Relaxed point defects in Li2TiN2 (P-3m1)

Each is one defect in a periodic cell, named by the atoms that it adds and removes. Nearby atoms may have rearranged, and its site needn't be the most stable one. Unless it was free, the lattice is the bulk crystal's, which may come from another functional.

One N vacancy (Li48N47Ti24), relaxed in r2SCAN:
119
Lattice="-9.1937 -5.308 0 9.1937 -5.308 0 0 0 10.744" pbc="T T T"
N -3.071 -7.073 1.119
N 0 -7.071 1.114
N 3.071 -7.073 1.119
N -7.656 -4.427 1.114
N -4.599 -4.421 1.13
N -1.534 -4.426 1.13
N 1.534 -4.426 1.13
N 4.599 -4.421 1.13
N 7.656 -4.427 1.114
N -3.061 -1.769 1.13
N 0 -1.777 1.119
N 3.061 -1.769 1.13
Li 0 -8.847 1.825
Li -3.05 -8.836 1.962
Li 3.05 -8.836 1.962
Li -4.601 -6.19 1.979
Li -1.534 -6.21 1.962
Li 1.534 -6.21 1.962
Li 4.601 -6.19 1.979
Li -3.065 -3.539 1.967
Li 0 -3.543 1.979
Li 3.065 -3.539 1.967
Li -1.516 -0.877 1.962
Li 1.516 -0.877 1.962
Li -1.506 -9.716 3.35
Li 1.506 -9.716 3.35
Li 0 -7.108 3.35
Li -3.064 -7.078 3.376
Li 3.064 -7.078 3.376
Li -4.616 -4.405 3.35
Li -1.538 -4.449 3.35
Li 1.538 -4.449 3.35
Li 4.616 -4.405 3.35
Li -3.039 -1.762 3.35
Li 0 -1.768 3.376
Li 3.039 -1.762 3.35
N -3.03 -8.846 4.219
N 3.03 -8.846 4.219
N -7.679 -6.163 4.219
N -4.613 -6.183 4.208
N -1.516 -6.223 4.219
N 1.516 -6.223 4.219
N 4.613 -6.183 4.208
N 7.679 -6.163 4.219
N 0 -3.557 4.208
N -3.065 -3.539 4.213
N 3.065 -3.539 4.213
Ti 0 -5.369 5.286
Ti -6.182 -5.278 5.286
Ti 6.182 -5.278 5.286
Ti -3.126 -5.262 5.373
Ti 3.126 -5.262 5.373
Ti -1.541 -2.73 5.373
Ti 1.541 -2.73 5.373
Ti -4.526 -2.624 5.373
Ti 4.526 -2.624 5.373
Ti -1.662 -7.887 5.46
Ti 1.662 -7.887 5.46
Ti 0 -0.15 5.46
N -1.521 -9.725 6.469
N 1.521 -9.725 6.469
N -3.064 -7.077 6.521
N 0 -7.091 6.469
N 3.064 -7.077 6.521
N -4.57 -4.421 6.5
N -1.548 -4.401 6.5
N 1.548 -4.401 6.5
N 4.57 -4.421 6.5
N -3.076 -1.794 6.5
N 0 -1.769 6.521
N 3.076 -1.794 6.5
Li 0 -8.847 7.303
Li -7.614 -6.204 7.37
Li -4.623 -6.178 7.354
Li 4.623 -6.178 7.354
Li 7.614 -6.204 7.37
Li -1.518 -6.146 7.37
Li 1.518 -6.146 7.37
Li -6.096 -3.574 7.37
Li 0 -3.568 7.354
Li 6.096 -3.574 7.37
Li -3.065 -3.539 7.385
Li 3.065 -3.539 7.385
Li -1.521 -9.725 8.729
Li 1.521 -9.725 8.729
Li -3.071 -7.073 8.735
Li 0 -7.091 8.729
Li 3.071 -7.073 8.735
Li 0 -1.777 8.735
Li -4.59 -4.425 8.765
Li -1.534 -4.417 8.765
Li 1.534 -4.417 8.765
Li 4.59 -4.425 8.765
Li -3.069 -1.774 8.765
Li 3.069 -1.774 8.765
N -3.059 -8.845 9.574
N 0 -8.847 9.57
N 3.059 -8.845 9.574
N -7.665 -6.189 9.574
N -4.597 -6.193 9.587
N -1.531 -6.198 9.574
N 1.531 -6.198 9.574
N 4.597 -6.193 9.587
N 7.665 -6.189 9.574
N -3.065 -3.539 9.591
N 0 -3.539 9.587
N 3.065 -3.539 9.591
Ti -1.546 -7.954 10.687
Ti 1.546 -7.954 10.687
Ti -4.606 -7.947 10.737
Ti 4.606 -7.947 10.737
Ti -6.146 -5.298 10.737
Ti -3.083 -5.307 10.737
Ti 0 -5.327 10.737
Ti 3.083 -5.307 10.737
Ti 6.146 -5.298 10.737
Ti -1.524 -2.67 10.737
Ti 1.524 -2.67 10.737
Ti 0 -0.016 10.687
